Relaxed structures from a DFT study of Sn substituting for Ru at the Σ5 (310)[001] symmetric tilt grain boundary in CsCl-type RuAl

They can include metastable forms and reference structures, such as a clean host or a free molecule. Learned potentials proposed many of the starting structures, and made any amorphous part.

A periodic cell (Al78Ru77Sn), relaxed in r2SCAN with the first 24 atoms held:
156
Lattice="8.9491 0 0 0 9.4332 0 0 0 25.0331" pbc="T T T"
Ru 1.492 8.683 0.612
Ru 4.475 8.683 0.612
Ru 7.458 8.683 0.612
Al 0 4.099 0.861
Al 2.983 4.099 0.861
Al 5.966 4.099 0.861
Ru 1.492 5.923 1.692
Ru 4.475 5.923 1.692
Ru 7.458 5.923 1.692
Al 0 0.98 1.961
Al 2.983 0.98 1.961
Al 5.966 0.98 1.961
Al 0 8.631 23.527
Al 2.983 8.631 23.527
Al 5.966 8.631 23.527
Ru 1.492 3.82 23.87
Ru 4.475 3.82 23.87
Ru 7.458 3.82 23.87
Al 0 1.786 24.472
Al 2.983 1.786 24.472
Al 5.966 1.786 24.472
Ru 0 6.539 24.729
Ru 2.983 6.539 24.729
Ru 5.966 6.539 24.729
Ru 1.492 2.954 2.526
Ru 4.473 2.956 2.522
Ru 7.46 2.956 2.522
Al 0.003 7.746 2.631
Al 2.981 7.746 2.631
Al 5.966 7.746 2.631
Al 0.004 4.802 3.615
Al 2.979 4.802 3.614
Al 5.966 4.805 3.613
Ru 1.492 0.092 3.68
Ru 4.473 0.093 3.675
Ru 7.459 0.093 3.675
Al 0.009 2.029 4.518
Al 2.974 2.029 4.518
Al 5.966 2.046 4.488
Ru 1.491 6.707 4.498
Ru 4.468 6.704 4.479
Ru 7.464 6.703 4.48
Ru 1.492 3.862 5.477
Ru 4.471 3.86 5.465
Ru 7.461 3.86 5.466
Al 0.006 8.53 5.545
Al 2.977 8.53 5.545
Al 5.966 8.517 5.528
Ru 1.492 1.026 6.423
Ru 4.498 1.034 6.362
Ru 7.435 1.034 6.362
Al 0.002 5.772 6.376
Al 2.982 5.772 6.376
Al 5.966 5.775 6.355
Al 5.966 2.834 7.352
Al 0.006 2.857 7.367
Al 2.979 2.857 7.367
Ru 4.479 7.602 7.402
Ru 7.453 7.602 7.403
Ru 1.491 7.621 7.5
Al 3.083 0.157 8.163
Al 8.851 0.157 8.163
Ru 4.5 4.729 8.209
Ru 7.433 4.729 8.209
Al 5.966 0.089 8.269
Ru 1.492 4.777 8.254
Al 3.127 6.444 9.207
Al 8.806 6.444 9.207
Ru 4.476 1.935 9.328
Ru 7.458 1.935 9.328
Al 5.966 6.563 9.26
Ru 1.492 1.874 9.403
Al 0.018 3.893 10.017
Al 2.966 3.893 10.017
Al 5.967 3.886 10.007
Sn 1.492 8.365 10.125
Ru 4.414 8.46 10.19
Ru 7.52 8.461 10.19
Al 5.967 0.784 11.021
Al 3.084 0.882 11.096
Al 8.851 0.882 11.096
Ru 4.477 5.581 11.312
Ru 7.457 5.581 11.312
Ru 1.492 5.79 11.308
Al 5.967 7.608 11.917
Ru 5.966 2.897 12.226
Al 3.231 7.609 12.172
Al 8.702 7.609 12.171
Ru 0.03 2.953 12.26
Ru 2.955 2.952 12.259
Ru 4.464 0.744 13.175
Ru 7.471 0.746 13.176
Ru 1.494 0.907 13.229
Al 0.028 5.307 13.377
Al 2.959 5.307 13.377
Al 5.967 5.337 13.376
Ru 4.485 3.526 14.246
Ru 7.45 3.526 14.246
Ru 1.493 3.529 14.297
Al 0.038 8.52 14.537
Al 2.948 8.52 14.538
Al 5.968 8.463 14.48
Ru 4.462 6.51 15.036
Ru 7.474 6.51 15.035
Ru 1.493 6.507 15.052
Al 3.006 1.71 15.218
Al 5.967 1.696 15.184
Al 8.929 1.711 15.218
Al 5.968 4.665 16.142
Al 2.993 4.658 16.159
Al 8.941 4.658 16.159
Ru 4.484 9.341 16.234
Ru 7.451 9.341 16.233
Ru 1.493 9.365 16.268
Ru 1.493 2.74 17.043
Ru 4.484 2.745 17.034
Ru 7.451 2.745 17.034
Al 0 7.41 17.067
Al 2.985 7.41 17.067
Al 5.968 7.406 17.055
Ru 1.493 5.577 18.021
Ru 4.478 5.579 18.02
Ru 7.457 5.579 18.02
Al 2.999 0.906 18.098
Al 5.967 0.902 18.089
Al 8.935 0.906 18.097
Al 2.986 3.657 18.909
Al 5.967 3.658 18.911
Al 8.947 3.657 18.909
Ru 1.492 8.404 18.96
Ru 4.477 8.401 18.958
Ru 7.456 8.401 18.958
Ru 1.492 1.821 19.948
Ru 4.477 1.822 19.949
Ru 7.455 1.822 19.949
Al 0.001 6.554 19.919
Al 2.983 6.554 19.919
Al 5.967 6.553 19.921
Ru 1.492 4.618 20.77
Ru 4.475 4.619 20.771
Ru 7.458 4.619 20.771
Al -0.001 9.324 20.826
Al 2.984 9.324 20.826
Al 5.966 9.323 20.826
Al 0.001 2.835 21.828
Al 2.983 2.835 21.829
Al 5.967 2.836 21.831
Ru 1.492 7.453 21.877
Ru 4.475 7.454 21.876
Ru 7.458 7.454 21.876
Al 0 5.492 22.538
Al 2.983 5.492 22.538
Al 5.966 5.493 22.538
Ru 1.492 0.954 22.705
Ru 4.475 0.955 22.705
Ru 7.458 0.955 22.705

A slab (Al78Ru77Sn, net moment 4.5 μB), relaxed in r2SCAN with the first 24 atoms held:
156
Lattice="8.9491 0 0 0 9.4332 0 0 0 37.64" pbc="T T F"
Al 0.002 8.624 17.707
Al 2.985 8.624 17.707
Al 5.968 8.624 17.707
Ru 1.493 3.805 18.046
Ru 4.476 3.805 18.046
Ru 7.459 3.805 18.046
Al 0.002 1.776 18.647
Al 2.985 1.776 18.647
Al 5.968 1.776 18.647
Ru 0.002 6.536 18.913
Ru 2.985 6.536 18.913
Ru 5.968 6.536 18.913
Ru 1.493 8.679 19.827
Ru 4.476 8.679 19.827
Ru 7.459 8.679 19.827
Al 0.002 4.094 20.071
Al 2.985 4.094 20.071
Al 5.968 4.094 20.071
Ru 1.493 5.921 20.908
Ru 4.476 5.921 20.908
Ru 7.459 5.921 20.908
Al 0.002 0.979 21.171
Al 2.985 0.979 21.171
Al 5.968 0.979 21.171
Sn 0.002 2.648 6.185
Ru 3.059 2.69 6.473
Ru 5.896 2.69 6.473
Ru 1.552 0.868 7.505
Ru 4.478 0.922 7.491
Ru 7.406 0.867 7.506
Al 2.99 5.407 7.63
Al 5.964 5.407 7.631
Al 0.003 5.428 7.684
Ru 1.497 3.579 8.355
Ru 4.478 3.561 8.365
Ru 7.458 3.579 8.354
Al 0.002 8.402 8.435
Al 2.993 8.394 8.443
Al 5.962 8.393 8.442
Ru 1.502 6.504 9.263
Ru 4.477 6.482 9.264
Ru 7.454 6.503 9.264
Al 0.003 1.715 9.398
Al 2.97 1.724 9.428
Al 5.985 1.724 9.428
Al 0.003 4.628 10.326
Al 2.965 4.62 10.318
Al 5.989 4.619 10.319
Ru 1.495 9.292 10.326
Ru 4.478 9.294 10.319
Ru 7.46 9.291 10.326
Ru 1.488 2.726 11.222
Ru 4.477 2.732 11.213
Ru 7.466 2.726 11.222
Al 0.003 7.413 11.226
Al 2.988 7.413 11.228
Al 5.966 7.413 11.228
Al 0.002 0.842 12.197
Al 2.986 0.846 12.199
Al 5.968 0.846 12.199
Ru 1.494 5.556 12.198
Ru 4.477 5.551 12.189
Ru 7.46 5.556 12.199
Al 0.002 3.639 13.097
Al 2.985 3.64 13.091
Al 5.967 3.64 13.091
Ru 1.495 8.38 13.124
Ru 4.476 8.383 13.123
Ru 7.458 8.38 13.124
Ru 1.494 1.787 14.084
Ru 4.476 1.788 14.085
Ru 7.457 1.787 14.084
Al 0.002 6.534 14.092
Al 2.989 6.531 14.089
Al 5.963 6.531 14.089
Ru 1.494 4.601 14.953
Ru 4.476 4.6 14.953
Ru 7.458 4.601 14.953
Al 0.002 9.31 14.995
Al 2.985 9.309 14.996
Al 5.968 9.31 14.996
Al 0.002 2.808 15.982
Al 2.985 2.809 15.985
Al 5.967 2.809 15.985
Ru 1.492 7.44 16.046
Ru 4.476 7.439 16.049
Ru 7.46 7.44 16.045
Al 0.001 5.479 16.719
Al 2.984 5.479 16.72
Al 5.967 5.479 16.72
Ru 1.493 0.943 16.872
Ru 4.476 0.942 16.874
Ru 7.46 0.943 16.872
Ru 1.493 2.959 21.759
Ru 4.476 2.959 21.757
Ru 7.46 2.959 21.759
Al 0.002 7.744 21.86
Al 2.985 7.744 21.859
Al 5.967 7.744 21.859
Al 0.002 4.818 22.831
Al 2.985 4.818 22.831
Al 5.968 4.818 22.831
Ru 1.493 0.104 22.896
Ru 4.476 0.104 22.896
Ru 7.459 0.104 22.896
Ru 1.493 6.716 23.721
Ru 4.476 6.716 23.721
Ru 7.459 6.716 23.721
Al 0.002 2.025 23.753
Al 2.985 2.025 23.753
Al 5.968 2.025 23.753
Ru 1.494 3.871 24.693
Ru 4.477 3.871 24.693
Ru 7.46 3.871 24.693
Al 0.002 8.561 24.753
Al 2.985 8.561 24.753
Al 5.968 8.561 24.753
Al 0.003 5.782 25.607
Al 2.986 5.782 25.607
Al 5.969 5.782 25.607
Ru 1.494 1.042 25.653
Ru 4.477 1.042 25.653
Ru 7.46 1.042 25.653
Al 0.003 2.914 26.589
Al 2.986 2.914 26.589
Al 5.969 2.914 26.589
Ru 1.494 7.639 26.611
Ru 4.477 7.639 26.612
Ru 7.46 7.639 26.611
Al 0.004 0.091 27.541
Al 2.987 0.091 27.541
Al 5.97 0.091 27.541
Ru 1.495 4.809 27.464
Ru 4.478 4.809 27.464
Ru 7.461 4.809 27.464
Ru 1.496 2.013 28.548
Ru 4.479 2.013 28.548
Ru 7.462 2.013 28.548
Al 0.003 6.653 28.464
Al 2.986 6.653 28.464
Al 5.969 6.653 28.464
Al 0.004 3.894 29.334
Al 2.986 3.894 29.334
Al 5.97 3.894 29.334
Ru 1.495 8.554 29.495
Ru 4.479 8.554 29.495
Ru 7.462 8.554 29.495
Al 0.003 0.944 30.169
Al 2.986 0.944 30.169
Al 5.969 0.944 30.169
Ru 1.496 5.667 30.341
Ru 4.479 5.667 30.341
Ru 7.462 5.667 30.341
Al 0.003 7.441 31.14
Al 2.986 7.441 31.14
Al 5.969 7.441 31.14
